Relaxed structures from a DFT study of gaseous SiMe2(vinyl); name: dimethyl(vinyl)silicon

They can include metastable forms and fragments. An ion may have rearranged or come apart. Learned potentials proposed many of the starting structures.

The neutral form of SiMe2(vinyl) (4 C, 9 H and 1 Si atoms, doublet), relaxed in ωB97X-D3(BJ):
14
pbc="F F F"
Si -0.612 -0.395 -0.267
C 0.841 -0.533 -1.448
H 0.492 -0.566 -2.492
H 1.509 0.339 -1.338
H 1.432 -1.443 -1.262
C -1.705 1.074 -0.687
H -1.119 2.009 -0.656
H -2.533 1.169 0.032
H -2.138 0.976 -1.694
C 1.192 -0.664 1.903
C -0.041 -0.32 1.494
H 1.967 -0.979 1.193
H 1.486 -0.645 2.959
H -0.77 -0.023 2.261

The cation of SiMe2(vinyl) (4 C, 9 H and 1 Si atoms, charge +1, singlet), relaxed in ωB97X-D3(BJ):
14
pbc="F F F"
Si 0.148 -0.082 -0.304
C 1.271 -0.669 -1.615
H 0.71 -1.206 -2.397
H 1.734 0.209 -2.104
H 2.073 -1.312 -1.225
C -1.428 0.703 -0.786
H -1.248 1.428 -1.597
H -1.95 1.204 0.041
H -2.094 -0.075 -1.201
C -0.22 0.158 2.407
C 0.599 -0.28 1.427
H -1.177 0.648 2.197
H 0.036 0.039 3.466
H 1.546 -0.766 1.69

The anion of SiMe2(vinyl) (4 C, 9 H and 1 Si atoms, charge -1, singlet), relaxed in ωB97X-D3(BJ):
14
pbc="F F F"
Si -0.828 -0.7 -0.426
C 0.827 -0.479 -1.416
H 0.607 -0.346 -2.491
H 1.405 0.401 -1.07
H 1.475 -1.369 -1.329
C -1.547 1.097 -0.637
H -0.79 1.881 -0.436
H -2.398 1.261 0.05
H -1.929 1.245 -1.663
C 1.07 -0.69 1.844
C -0.174 -0.493 1.361
H 1.316 -0.617 2.915
H 1.906 -0.949 1.18
H -0.94 -0.243 2.117
